Relaxed point defects in La2Si2O7 (P21/c)

Each is one defect in a periodic cell, named by the atoms that it adds and removes. Nearby atoms may have rearranged, and its site needn't be the most stable one. Unless it was free, the lattice is the bulk crystal's, which may come from another functional.

One interstitial S atom (La16O56SSi16, charge +1, atomic moments summing to 0.7 μB), loosely relaxed in r2SCAN:
89
Lattice="5.4439 -8.7944 0.0036 5.4439 8.7944 0.0036 0.0839 0 13.1854" pbc="T T T"
Si 1.515 -2.273 0.328
Si 6.908 -2.323 0.408
O 5.519 -3.06 0.833
O 1.568 -0.703 0.805
O 5.612 5.706 0.769
O 8.096 -3.282 1.045
O 2.742 -3.113 1.026
O 6.988 -0.797 0.972
La 6.786 -5.405 1.14
La 6.878 3.458 1.13
O 3.617 2.288 1.236
O 9.246 2.518 1.196
S 9.702 -0.547 1.609
O 6.282 1.489 2.171
Si 1.381 -0.063 2.277
Si 6.676 -0.052 2.386
O 0.945 1.466 2.362
O 5.391 7.957 2.836
La 4.075 -2.731 3.05
La 4.016 5.774 3.128
O 5.436 -0.71 3.196
O 2.576 -0.417 3.281
O 5.52 -4.753 3.378
O 7.99 -0.171 3.381
O 2.693 3.655 3.444
O 8.139 3.694 3.413
O 5.527 3.945 3.382
La 4.114 1.66 3.535
La 9.565 1.829 3.593
Si 6.879 4.315 4.228
O 7.14 5.901 4.19
Si 6.871 -4.507 4.259
O 7.23 -2.935 4.341
O 4.517 6.73 5.319
O 4.356 -2.012 5.372
La 6.781 -0.942 5.438
O 5.566 -7.627 5.509
La 1.444 -1.033 5.51
O 5.561 1.312 5.538
O 6.718 -5.186 5.724
O 6.777 3.732 5.737
O 2.712 1.307 5.78
O 8.16 1.428 5.827
Si 1.325 2.061 6.206
Si 6.776 2.184 6.244
Si 4.215 6.654 6.91
Si 4.202 -2.136 6.974
O 8.302 -1.329 7.33
O 4.219 -3.683 7.448
O 2.845 -1.354 7.449
O 4.184 5.121 7.439
O 5.452 -1.271 7.605
O 5.454 7.493 7.609
O 6.497 -6.841 7.793
La 9.618 0.939 7.783
La 4.183 0.993 7.795
O 6.47 2.08 7.822
Si 4.058 -4.32 8.941
O 3.642 2.939 8.859
O 9.125 2.906 8.877
Si 4.042 4.499 8.938
La 1.418 -1.66 9.672
La 6.851 -1.673 9.66
O 5.423 -4.076 9.806
O 2.824 -3.649 9.757
O 8.274 -3.61 9.783
O 5.405 4.72 9.816
O 8.357 0.261 9.926
O 5.49 -8.06 10.014
O 2.901 0.339 9.951
O 5.494 0.787 9.994
La 6.893 -6.076 10.099
La 6.889 2.767 10.103
Si 4.268 0.102 10.814
Si 9.697 0.076 10.842
O 4.658 -1.464 10.852
O 4.669 7.322 11.008
O 1.884 -2.353 11.935
La 4.175 -3.396 11.969
O 7.243 -2.363 12.001
La 4.112 5.326 12.006
O 2.825 3.082 12.14
O 8.277 3.181 12.133
O 5.451 -5.718 12.31
O 4.121 0.701 12.318
O 9.474 0.787 12.298
O 5.411 3.063 12.447
Si 4.081 -6.461 12.784
Si 4.055 2.235 12.844

One interstitial S atom (La16O56SSi16, charge +3, atomic moments summing to 0.8 μB), loosely relaxed in r2SCAN:
89
Lattice="5.4439 -8.7944 0.0036 5.4439 8.7944 0.0036 0.0839 0 13.1854" pbc="T T T"
Si 1.678 -1.942 0.235
Si 6.86 -2.305 0.402
O 5.373 6.655 0.51
O 1.81 -0.403 0.742
O 5.49 -3.08 0.863
O 6.895 -0.756 0.888
O 8.119 -3.162 1.084
O 2.432 -3.029 1.135
La 6.778 -5.368 1.192
O 9.219 2.253 1.245
La 6.976 3.351 1.166
S 10.002 -1.001 1.25
O 3.514 2.156 1.314
Si 1.524 0.09 2.264
O 6.414 1.465 2.335
Si 6.766 -0.113 2.381
O 6.318 -7.281 2.456
O 5.45 7.948 2.54
La 4.051 -2.704 3.096
O 5.527 -0.753 3.225
O 8.163 -0.366 3.219
O 2.62 -0.367 3.309
O 5.505 4.024 3.287
O 5.457 -4.757 3.414
O 8.131 3.741 3.386
La 3.829 5.774 3.374
O 2.639 3.658 3.522
La 4.176 1.682 3.603
La 9.501 1.815 3.667
Si 6.848 4.357 4.178
O 7.126 5.94 4.195
Si 6.778 -4.557 4.337
O 7.149 -2.987 4.49
O 4.488 6.797 5.343
O 4.282 -1.976 5.379
O 5.56 -7.689 5.504
La 6.777 -0.916 5.458
La 1.498 -1.034 5.57
O 5.549 1.295 5.569
O 6.714 3.733 5.67
O 6.625 -5.243 5.785
O 2.713 1.292 5.768
O 8.132 1.427 5.769
Si 1.313 2 6.22
Si 6.764 2.206 6.221
Si 4.217 6.667 6.941
Si 4.21 -2.143 6.985
O 4.217 -3.692 7.444
O 8.314 -1.308 7.366
O 4.188 5.116 7.403
O 2.879 -1.347 7.519
O 5.484 -1.294 7.583
O 5.475 7.478 7.62
O 6.494 -6.949 7.803
La 9.62 0.923 7.764
La 4.191 0.98 7.79
O 6.499 2.113 7.803
O 3.559 2.916 8.77
Si 4.056 -4.339 8.928
O 9.139 2.886 8.865
Si 4.016 4.454 8.877
La 6.851 -1.663 9.625
La 1.444 -1.631 9.611
O 8.254 -3.643 9.739
O 5.413 -4.113 9.817
O 2.824 -3.681 9.769
O 5.355 4.61 9.808
O 8.345 0.282 9.949
O 5.502 0.774 9.947
O 5.496 -8.114 9.987
O 2.909 0.358 10.008
La 6.898 -6.162 10.089
La 6.945 2.729 10.073
Si 9.704 0.027 10.812
Si 4.3 0.119 10.833
O 4.682 -1.454 10.875
O 4.639 7.262 10.928
La 3.984 5.253 11.849
La 4.262 -3.468 11.897
O 2.004 -2.221 11.898
O 7.165 -2.464 11.992
O 2.797 3.053 12.196
O 8.299 3.096 12.185
O 9.562 0.687 12.304
O 4.257 0.759 12.325
O 5.452 -5.762 12.404
O 5.326 3.219 12.696
Si 9.544 2.228 12.824
Si 4.027 2.237 12.937

One interstitial N atom (La16NO56Si16, charge -3), loosely relaxed in r2SCAN:
89
Lattice="5.4439 -8.7944 0.0036 5.4439 8.7944 0.0036 0.0839 0 13.1854" pbc="T T T"
Si 4.543 1.743 0.129
Si 6.937 -2.215 0.336
Si 1.428 -2.275 0.362
O 5.5 -2.917 0.698
O 5.516 5.727 0.774
O 1.424 -0.729 0.872
O 7.139 -0.747 0.922
La 6.819 -5.389 1.027
O 8.089 -3.203 0.999
O 2.688 -3.104 1.027
O 3.365 2.279 1.12
O 9.103 2.284 1.186
N 5.651 1.244 1.269
La 6.905 3.342 1.314
O 6.202 -7.31 2.244
Si 1.265 -0.034 2.341
Si 6.699 0.163 2.254
La 4.136 -2.672 3.011
La 4.031 6.139 3.003
O 7.033 1.586 3.139
O 5.671 -4.532 3.218
O 5.546 -0.653 3.162
O 8.155 -0.514 3.181
O 2.641 -0.212 3.209
O 5.537 8.014 3.19
O 5.675 4.15 3.343
La 4.249 1.703 3.367
O 2.788 3.641 3.399
O 8.339 3.839 3.428
La 9.408 1.558 3.517
Si 6.983 -4.47 4.172
Si 7.03 4.375 4.233
O 1.937 -2.856 4.387
O 7.43 -2.941 4.425
O 4.573 -2.078 5.341
La 6.827 -0.89 5.259
O 4.556 6.753 5.347
La 1.348 -0.912 5.39
O 5.441 -7.56 5.57
O 6.674 -5.166 5.613
O 5.447 1.316 5.614
O 6.832 3.671 5.691
O 2.578 1.319 5.906
O 8.067 1.307 5.904
Si 6.653 -6.655 6.234
Si 6.712 2.153 6.248
Si 4.246 -2.146 6.919
Si 4.225 6.656 6.917
O 2.87 -1.359 7.318
O 8.301 -1.36 7.33
O 4.242 5.104 7.407
O 4.197 -3.682 7.462
O 5.447 -1.273 7.627
O 5.442 7.511 7.643
La 4.15 0.938 7.744
O 6.308 -6.631 7.808
La 9.586 0.948 7.806
O 6.41 2.139 7.835
O 3.605 2.906 8.802
Si 3.994 -4.321 8.949
O 9.024 2.915 8.892
Si 4.011 4.462 8.887
O 8.218 -3.619 9.647
La 6.83 -1.702 9.642
La 1.349 -1.674 9.68
O 5.341 -4.084 9.839
O 2.756 -3.637 9.751
O 5.357 4.651 9.799
O 8.322 0.239 9.918
O 2.861 0.276 9.906
O 5.46 -8.114 10.016
O 5.444 0.748 10.013
La 6.87 -6.032 10.201
La 6.802 2.724 10.152
O 4.598 -1.516 10.834
Si 9.667 -0.01 10.822
Si 4.206 0.052 10.806
O 4.622 7.23 10.915
O 7.275 -2.24 11.925
La 4.092 -3.431 12.009
O 1.832 -2.326 11.961
O 2.485 3.497 12.005
La 4.025 5.131 12.033
O 8.195 3.097 12.13
O 5.304 -5.766 12.335
O 3.994 0.63 12.295
O 9.453 0.674 12.282
O 5.343 2.959 12.445
Si 9.42 2.214 12.781

One interstitial N atom (La16NO56Si16, charge -1), loosely relaxed in r2SCAN:
89
Lattice="5.4439 -8.7944 0.0036 5.4439 8.7944 0.0036 0.0839 0 13.1854" pbc="T T T"
Si 1.475 -2.239 0.348
Si 6.789 -2.127 0.369
O 5.498 5.86 0.711
O 5.427 -2.922 0.785
O 6.753 -0.563 0.844
O 1.549 -0.711 0.889
O 2.608 -3.206 1.054
O 8.012 -2.916 1.105
O 4.015 3.768 1.141
La 7.014 -5.356 1.203
O 8.985 2.247 1.236
N 3.865 2.26 1.204
La 6.626 3.4 1.183
O 6.262 -7.325 2.244
Si 1.268 -0.075 2.359
Si 6.724 -0.073 2.403
O 6.458 1.513 2.54
La 4.079 -2.789 3.038
La 4.072 5.997 3.003
O 5.484 -0.767 3.199
O 8.1 -0.428 3.211
O 5.498 7.983 3.155
O 5.602 -4.695 3.309
O 2.605 -0.271 3.286
O 8.227 3.672 3.447
O 5.623 4.123 3.4
La 9.495 1.633 3.471
O 2.699 3.529 3.5
La 4.131 1.61 3.625
Si 6.915 -4.524 4.26
Si 6.985 4.307 4.27
O 7.364 -2.981 4.353
O 1.936 -2.93 4.405
O 4.576 -2.167 5.356
La 1.307 -0.979 5.405
La 6.816 -1.032 5.407
O 4.494 6.683 5.372
O 5.488 -7.562 5.55
O 5.51 1.212 5.61
O 6.668 -5.146 5.744
O 6.786 3.613 5.732
O 2.648 1.343 5.832
O 8.103 1.265 5.811
Si 6.705 -6.69 6.239
Si 6.759 2.079 6.25
Si 4.227 -2.197 6.93
Si 4.207 6.592 6.955
O 2.861 -1.388 7.306
O 8.288 -1.405 7.387
O 4.202 -3.718 7.493
O 4.175 5.06 7.488
O 5.445 -1.318 7.617
O 5.432 7.455 7.65
O 6.432 -6.786 7.826
La 4.157 0.909 7.773
La 9.595 0.89 7.787
O 6.484 2.007 7.835
O 9.099 2.847 8.864
O 3.643 2.867 8.895
Si 4.022 -4.381 8.967
Si 4.017 4.435 8.988
La 1.368 -1.758 9.675
La 6.824 -1.715 9.651
O 2.77 -3.732 9.773
O 8.219 -3.694 9.804
O 5.376 -4.177 9.859
O 2.871 0.217 9.878
O 5.377 4.688 9.852
O 5.474 -8.126 10.009
O 8.338 0.224 9.955
O 5.466 0.657 9.968
La 6.856 -6.135 10.116
La 6.865 2.687 10.132
O 4.607 -1.596 10.805
Si 4.224 -0.035 10.758
Si 9.688 0.013 10.856
O 4.635 7.247 10.98
La 4.105 -3.497 12.036
O 1.907 -2.291 11.958
O 7.193 -2.3 11.977
O 2.846 3.001 12.043
O 8.277 3.108 12.131
La 4.015 5.297 12.106
O 4.046 0.582 12.249
O 5.47 2.893 12.192
O 9.523 0.708 12.313
O 5.41 -5.751 12.517
Si 4.103 2.143 12.685
Si 9.47 2.236 12.867

One interstitial N atom (La16NO56Si16, charge +1), loosely relaxed in r2SCAN:
89
Lattice="5.4439 -8.7944 0.0036 5.4439 8.7944 0.0036 0.0839 0 13.1854" pbc="T T T"
Si 1.422 -2.272 0.366
Si 6.911 -2.278 0.363
O 5.525 -3.015 0.809
O 5.548 5.669 0.823
O 1.328 -0.729 0.877
O 6.967 -0.727 0.865
O 8.112 -3.182 1.042
O 2.691 -3.076 1.036
La 6.835 -5.344 1.126
La 6.88 3.444 1.127
O 3.777 2.299 1.247
O 9.242 2.542 1.186
N 9.509 -0.436 2.199
O 6.327 -7.273 2.286
Si 6.822 -0.089 2.33
Si 1.224 -0.033 2.323
O 6.6 1.485 2.361
La 4.065 -2.727 3.04
La 4.084 5.873 3.056
O 5.268 8.137 3.129
O 5.654 -0.744 3.221
O 8.319 -0.424 3.165
O 2.496 -0.361 3.261
O 5.556 -4.703 3.358
O 2.712 3.656 3.408
O 8.185 3.797 3.383
O 5.553 3.938 3.364
La 9.583 1.871 3.513
La 4.136 1.696 3.555
Si 6.916 -4.474 4.238
Si 6.893 4.327 4.215
O 7.096 5.923 4.225
O 7.293 -2.912 4.329
O 4.39 -2.029 5.341
O 4.466 6.749 5.358
O 5.539 -7.542 5.532
La 1.355 -0.98 5.49
La 6.787 -0.999 5.496
O 5.523 1.28 5.54
O 6.753 -5.132 5.713
O 8.116 1.313 5.75
O 6.814 3.674 5.699
O 2.694 1.346 5.772
Si 6.764 -6.674 6.216
Si 6.773 2.128 6.205
Si 4.177 -2.134 6.941
Si 4.203 6.653 6.947
O 4.185 -3.67 7.445
O 8.286 -1.352 7.4
O 2.828 -1.332 7.396
O 4.206 5.115 7.458
O 5.439 -1.282 7.583
O 5.434 7.52 7.628
O 6.5 -6.779 7.803
La 4.168 0.981 7.778
La 9.607 0.971 7.783
O 6.51 2.029 7.792
Si 4.043 -4.301 8.943
O 3.67 2.922 8.876
O 9.109 2.926 8.867
Si 4.048 4.488 8.952
La 1.396 -1.652 9.671
La 6.848 -1.669 9.667
O 5.412 -4.064 9.802
O 2.816 -3.626 9.77
O 8.262 -3.639 9.783
O 5.405 4.724 9.833
O 2.887 0.323 9.941
O 5.476 -8.039 9.997
O 8.327 0.321 9.953
O 5.478 0.763 9.98
La 6.887 -6.055 10.11
La 6.895 2.737 10.103
Si 4.251 0.094 10.81
Si 9.685 0.106 10.839
O 4.638 -1.47 10.88
O 4.617 7.334 10.934
La 4.126 -3.402 11.983
O 1.774 -2.351 11.967
O 7.251 -2.369 11.964
La 4.135 5.352 12.003
O 8.295 3.163 12.12
O 2.856 3.112 12.178
O 5.469 -5.696 12.323
O 4.098 0.712 12.309
O 9.532 0.779 12.317
O 5.461 3.038 12.395
Si 4.105 -6.468 12.784
Si 4.099 2.247 12.833

One interstitial N atom (La16NO56Si16, charge +3), loosely relaxed in r2SCAN:
89
Lattice="5.4439 -8.7944 0.0036 5.4439 8.7944 0.0036 0.0839 0 13.1854" pbc="T T T"
O 5.346 -2.92 0.429
O 6.166 -0.319 0.536
Si 6.752 6.457 0.471
O 2.574 -3.227 1.035
O 1.383 -0.796 0.954
O 5.424 5.666 1.007
La 6.525 -5.295 1.093
O 4.166 -6.279 1.176
La 6.797 3.292 1.238
O 4.509 2.153 1.337
O 8.114 -3.24 1.443
N 7.368 -2.37 1.906
O 8.005 -1.228 2.116
Si 6.64 -0.068 2.066
O 1.211 1.536 2.331
Si 1.283 -0.076 2.411
O 7.395 1.284 2.39
La 3.986 -2.657 3.023
O 5.579 -0.537 3.164
O 5.399 8.224 3.235
O 5.634 -4.589 3.301
O 2.615 -0.461 3.302
O 2.812 3.727 3.41
La 4.456 5.834 3.351
La 9.665 1.824 3.54
O 5.673 3.713 3.477
O 8.309 3.827 3.469
La 3.976 1.662 3.664
Si 6.994 -4.403 4.203
O 7.405 -2.839 4.312
Si 6.987 4.23 4.317
O 6.927 5.849 4.285
O 4.432 -2.107 5.292
O 4.399 6.837 5.447
La 6.732 -0.994 5.5
La 1.282 -0.889 5.47
O 5.492 -7.424 5.601
O 8.087 1.192 5.634
O 5.466 1.277 5.645
O 6.79 -5.056 5.676
O 6.931 3.606 5.812
O 2.632 1.366 5.866
Si 6.804 2.04 6.225
Si 6.738 -6.567 6.262
Si 4.148 -2.183 6.888
Si 9.607 -2.09 7.04
O 2.809 -1.35 7.301
O 4.107 -3.716 7.413
O 8.232 -1.323 7.476
O 4.171 5.163 7.544
O 5.41 -1.347 7.566
O 5.384 7.619 7.651
O 6.439 -6.592 7.847
La 4.157 0.867 7.833
La 9.55 1.081 7.792
O 6.735 1.863 7.831
O 3.734 2.846 8.923
Si 4.053 -4.215 8.956
Si 4.053 4.432 9.002
O 3.83 -5.807 9.084
La 1.269 -1.697 9.61
La 6.992 -1.667 9.587
O 5.396 -3.796 9.798
O 2.789 -3.573 9.771
O 8.237 -3.76 9.864
O 5.411 4.716 9.855
O 5.546 -8.045 10.009
O 3.092 -0.197 9.964
O 8.35 0.452 9.96
La 6.749 -5.894 10.07
O 5.541 0.611 10.068
La 6.867 2.657 10.136
O 9.94 -1.481 10.729
Si 9.711 0.116 10.799
Si 4.315 0.062 10.969
O 4.927 -1.348 11.641
La 3.771 -3.581 11.969
O 7.422 -2.068 12.007
La 4.196 5.434 12.011
O 6.932 6.316 12.042
O 5.39 -5.698 12.134
O 3.868 0.973 12.211
O 9.617 0.666 12.34
O 8.227 2.969 12.254
O 5.495 3.145 12.306
O 2.928 3.357 12.683
Si 4.152 -6.573 12.772
Si 6.099 -1.671 12.811
Si 4.212 2.367 12.959

One interstitial N atom (La16NO56Si16, charge -2, atomic moments summing to 0.7 μB), loosely relaxed in r2SCAN:
89
Lattice="5.4439 -8.7944 0.0036 5.4439 8.7944 0.0036 0.0839 0 13.1854" pbc="T T T"
Si 4.717 1.679 0.029
Si 1.45 -2.245 0.321
Si 6.978 -2.385 0.404
O 5.533 5.732 0.682
O 5.544 -3.064 0.788
N 6.116 0.978 0.781
O 8.154 -3.445 0.909
O 1.406 -0.711 0.859
La 6.964 -5.552 0.981
O 2.685 -3.074 1.042
O 3.77 2.206 1.236
O 9.063 2.31 1.23
O 7.355 -1.096 1.272
La 6.853 3.467 1.279
Si 6.687 0.133 2.248
O 6.28 -7.343 2.306
Si 1.245 -0.099 2.359
O 6.392 1.743 2.882
La 3.935 6.178 2.914
La 4.17 -2.676 3.056
O 5.452 -0.616 3.087
O 2.604 -0.317 3.243
O 5.483 7.969 3.167
O 5.527 -4.735 3.333
O 8.027 -0.083 3.329
O 5.615 4.439 3.313
O 2.723 3.633 3.368
O 8.179 3.818 3.418
La 9.504 1.782 3.55
La 4.096 1.634 3.601
Si 6.913 -4.486 4.144
O 7.24 -2.896 4.171
Si 6.936 4.458 4.26
O 2.032 -2.846 4.538
La 6.837 -0.891 5.307
O 4.398 6.791 5.318
O 4.627 -2.042 5.361
La 1.282 -0.909 5.406
O 5.473 -7.464 5.538
O 6.773 -5.083 5.667
O 5.474 1.238 5.661
O 6.649 3.672 5.658
O 2.626 1.359 5.808
O 8.084 1.415 5.899
Si 6.713 -6.611 6.215
Si 6.692 2.174 6.27
Si 4.242 -2.115 6.928
Si 9.603 -2.122 6.911
O 2.857 -1.324 7.297
O 8.256 -1.325 7.36
O 4.168 5.122 7.392
O 4.193 -3.652 7.468
O 5.41 7.505 7.598
O 5.432 -1.249 7.668
O 6.414 -6.708 7.794
La 4.13 0.945 7.785
La 9.602 0.969 7.804
O 6.393 2.172 7.855
O 3.606 2.919 8.818
O 9.068 2.925 8.871
Si 4.007 4.477 8.879
Si 4.011 -4.304 8.953
O 8.23 -3.618 9.69
La 1.336 -1.693 9.673
La 6.839 -1.684 9.667
O 5.363 -4.085 9.841
O 2.767 -3.646 9.762
O 5.379 4.681 9.75
O 2.856 0.266 9.921
O 8.325 0.264 9.923
O 5.455 -8.104 10.024
O 5.444 0.752 10.018
La 6.867 -6.054 10.194
La 6.843 2.732 10.158
O 4.62 -1.528 10.817
Si 4.211 0.033 10.797
Si 9.66 0.009 10.842
O 4.618 7.246 10.94
O 1.905 -2.283 11.936
La 4.154 -3.438 12.022
O 7.237 -2.251 11.994
O 2.568 3.344 12.026
La 4.052 5.099 11.967
O 8.23 3.167 12.152
O 4.019 0.584 12.309
O 9.422 0.702 12.299
O 5.403 2.94 12.35
O 5.335 -5.793 12.388
Si 9.41 2.238 12.824

One interstitial N atom (La16NO56Si16, atomic moments summing to 0.7 μB), loosely relaxed in r2SCAN:
89
Lattice="5.4439 -8.7944 0.0036 5.4439 8.7944 0.0036 0.0839 0 13.1854" pbc="T T T"
Si 1.483 -2.237 0.35
Si 6.828 -2.197 0.366
O 5.54 5.795 0.735
O 5.492 -3.046 0.793
O 1.514 -0.711 0.894
O 6.75 -0.65 0.853
O 2.663 -3.157 1.051
O 8.059 -3.003 1.083
La 6.79 -5.302 1.212
N 3.832 2.284 1.19
O 9.074 2.297 1.243
La 6.795 3.455 1.192
O 4.059 3.641 1.234
O 6.281 -7.311 2.236
O 6.272 1.513 2.337
Si 1.254 -0.072 2.366
Si 6.656 -0.056 2.37
La 4.079 5.989 3.029
La 4.068 -2.743 3.069
O 5.447 -0.751 3.208
O 8.031 -0.303 3.217
O 5.468 8.014 3.165
O 5.555 -4.7 3.341
O 2.588 -0.269 3.294
O 8.161 3.629 3.417
O 5.588 4.119 3.435
La 9.525 1.627 3.519
O 2.653 3.533 3.471
La 4.098 1.63 3.683
Si 6.895 -4.512 4.262
O 7.339 -2.964 4.316
Si 6.964 4.304 4.282
O 1.936 -2.935 4.385
O 4.563 -2.143 5.363
La 1.306 -0.987 5.421
La 6.811 -1.014 5.404
O 4.485 6.678 5.369
O 5.509 -7.555 5.549
O 5.53 1.237 5.594
O 6.681 -5.13 5.75
O 8.121 1.282 5.814
O 2.663 1.359 5.832
O 6.807 3.633 5.756
Si 6.717 -6.675 6.244
Si 6.777 2.094 6.258
Si 4.224 -2.191 6.94
Si 4.202 6.588 6.955
O 2.855 -1.384 7.315
O 8.281 -1.41 7.38
O 4.201 -3.718 7.484
O 4.18 5.056 7.486
O 5.444 -1.313 7.623
O 5.43 7.454 7.641
O 6.442 -6.782 7.828
La 4.17 0.909 7.78
La 9.599 0.888 7.793
O 6.496 1.996 7.839
O 9.107 2.849 8.868
O 3.654 2.859 8.906
Si 4.029 -4.378 8.958
Si 4.03 4.428 8.986
La 6.841 -1.727 9.643
La 1.377 -1.756 9.658
O 5.387 -4.169 9.845
O 2.785 -3.727 9.778
O 8.238 -3.701 9.812
O 2.88 0.211 9.876
O 5.391 4.678 9.853
O 5.48 -8.121 10.016
O 8.343 0.223 9.951
O 5.472 0.671 9.977
La 6.858 -6.126 10.107
La 6.886 2.681 10.122
Si 4.234 -0.04 10.749
O 4.63 -1.595 10.809
Si 9.691 0.014 10.854
O 4.641 7.249 10.978
La 4.104 -3.484 12.004
O 1.9 -2.295 11.959
O 7.213 -2.343 11.973
O 2.835 3.008 12.098
La 4.054 5.305 12.082
O 4.047 0.574 12.248
O 5.481 2.901 12.223
O 8.275 3.109 12.156
O 9.509 0.701 12.317
O 5.416 -5.764 12.465
Si 4.112 2.138 12.628
Si 9.482 2.23 12.852

One interstitial N atom (La16NO56Si16, charge +2, atomic moments summing to 0.8 μB), loosely relaxed in r2SCAN:
89
Lattice="5.4439 -8.7944 0.0036 5.4439 8.7944 0.0036 0.0839 0 13.1854" pbc="T T T"
O 6.189 -0.223 0.534
Si 6.776 6.463 0.461
O 5.399 -2.916 0.58
O 2.59 -3.219 1.048
O 1.375 -0.794 0.96
O 5.453 5.658 0.973
La 6.59 -5.214 1.131
N 7.74 -2.039 1.072
O 4.139 -6.239 1.199
La 6.767 3.295 1.235
O 8.225 -3.239 1.278
O 4.399 2.217 1.328
O 7.982 -1.186 2.132
Si 6.659 -0.073 2.092
O 1.166 1.552 2.307
Si 1.254 -0.057 2.407
O 7.313 1.324 2.491
La 3.967 -2.666 3.027
O 5.551 -0.565 3.15
O 5.369 8.243 3.228
O 5.586 -4.605 3.347
O 2.585 -0.431 3.307
La 4.305 5.858 3.285
O 2.75 3.712 3.424
La 9.64 1.847 3.531
O 5.613 3.756 3.463
O 8.253 3.825 3.458
La 3.967 1.667 3.662
Si 6.951 -4.406 4.237
Si 6.933 4.249 4.304
O 6.934 5.866 4.28
O 7.356 -2.85 4.352
O 4.412 -2.116 5.302
O 4.39 6.819 5.436
La 6.713 -1 5.486
La 1.254 -0.903 5.453
O 5.486 -7.433 5.618
O 6.769 -5.07 5.712
O 8.079 1.202 5.676
O 5.454 1.265 5.66
O 6.881 3.607 5.795
O 2.636 1.358 5.87
Si 6.784 2.046 6.242
Si 6.741 -6.588 6.282
Si 4.123 -2.186 6.894
Si 9.594 -2.116 7.028
O 2.784 -1.352 7.304
O 4.075 -3.716 7.431
O 8.217 -1.353 7.464
O 4.174 5.13 7.52
O 5.385 -1.348 7.567
O 5.364 7.589 7.662
La 9.556 1.048 7.8
O 6.466 -6.632 7.871
La 4.146 0.844 7.872
O 6.702 1.89 7.851
O 3.751 2.828 8.942
Si 4.041 -4.236 8.968
Si 4.063 4.418 8.989
O 3.848 -5.833 9.072
La 1.276 -1.728 9.639
La 6.961 -1.674 9.59
O 5.389 -3.802 9.792
O 8.24 -3.769 9.826
O 2.779 -3.631 9.805
O 5.418 4.714 9.842
O 5.586 -8.048 10.042
O 3.192 -0.361 10.007
O 8.392 0.425 9.964
La 6.761 -5.871 10.107
O 5.573 0.583 10.111
La 6.874 2.658 10.164
O 9.999 -1.471 10.832
Si 9.745 0.123 10.832
Si 4.386 -0.026 11.038
O 5.031 -1.375 11.762
O 7.379 -2.203 11.862
La 3.848 -3.508 12.001
La 4.143 5.409 12.034
O 7.015 6.339 12.039
O 5.392 -5.639 12.166
O 3.86 0.922 12.222
O 8.227 3.018 12.262
O 5.468 3.113 12.297
O 9.623 0.723 12.353
O 2.87 3.29 12.562
Si 4.151 -6.516 12.793
Si 4.167 2.341 12.926
Si 6.309 -1.715 12.981

One interstitial B atom (BLa16O56Si16, charge +3), loosely relaxed in r2SCAN:
89
Lattice="5.4439 -8.7944 0.0036 5.4439 8.7944 0.0036 0.0839 0 13.1854" pbc="T T T"
Si 6.771 -2.288 0.34
Si 1.412 -2.235 0.373
O 6.406 -0.714 0.62
B 8.951 0.253 0.819
O 9.419 1.567 0.786
O 5.505 5.729 0.828
O 5.491 -3.122 0.925
O 1.374 -0.696 0.881
O 2.66 -3.089 1.031
O 8.088 -2.965 1.071
La 6.736 3.505 1.095
La 7.026 -5.258 1.233
O 3.877 2.487 1.189
O 8.404 -0.129 2.052
Si 6.683 -0.048 2.069
O 6.319 1.5 2.182
O 1.043 1.542 2.328
Si 1.35 -0.051 2.378
La 4.13 -2.711 3.038
La 4.188 5.999 3.101
O 5.922 -0.825 3.243
O 2.753 -0.337 3.182
O 8.241 3.64 3.237
O 5.541 8.135 3.241
O 5.631 4.03 3.317
O 5.641 -4.767 3.47
La 4.153 1.709 3.535
O 2.814 3.669 3.471
La 4.352 -6.976 3.627
Si 7.024 4.27 4.152
Si 7.016 -4.491 4.331
O 1.881 -2.946 4.266
O 7.407 -2.926 4.366
O 4.486 -2.148 5.365
La 1.373 -0.974 5.424
O 4.45 6.859 5.383
La 6.758 -1.079 5.542
O 8.128 1.173 5.537
O 5.478 -7.434 5.645
O 5.495 1.253 5.581
O 6.922 3.565 5.614
O 6.868 -5.12 5.826
O 2.62 1.276 5.879
Si 6.838 2.031 6.12
Si 6.756 -6.654 6.354
Si 4.185 -2.26 6.954
Si 4.232 6.748 6.986
O 2.84 -1.443 7.389
O 4.164 -3.798 7.484
O 8.302 -1.288 7.477
O 4.286 5.208 7.47
O 5.422 -1.383 7.62
O 5.456 7.652 7.63
La 4.168 0.914 7.75
La 9.461 0.991 7.682
O 6.84 1.874 7.734
O 6.425 -6.776 7.935
O 3.697 2.946 8.752
Si 4.088 4.504 8.918
O 3.816 -5.997 9.048
Si 4.073 -4.398 9.001
La 1.486 -1.824 9.6
La 6.727 -1.712 9.67
O 5.426 -4.027 9.838
O 2.803 -3.788 9.815
O 8.274 -3.669 9.769
O 5.422 4.715 9.836
O 2.712 0.401 9.942
O 5.338 0.787 9.92
La 7 -5.887 10.106
La 6.905 2.683 10.129
O 8.102 0.267 10.363
O 4.728 7.425 10.677
O 4.432 -1.44 10.8
Si 4.103 0.145 10.778
Si 9.38 -0.114 11.257
O 4.865 -7.56 11.412
O 7.07 -2.529 11.942
O 1.709 -2.369 11.966
La 4.138 5.46 11.971
La 4.12 -3.331 12.058
O 2.921 3.242 12.138
O 8.41 3.108 12.199
O 4.019 0.786 12.272
O 5.516 3.058 12.296
Si 4.358 -6.449 12.505
O 5.554 -5.407 12.563
Si 4.132 2.32 12.771
O 9.067 -0.511 12.878
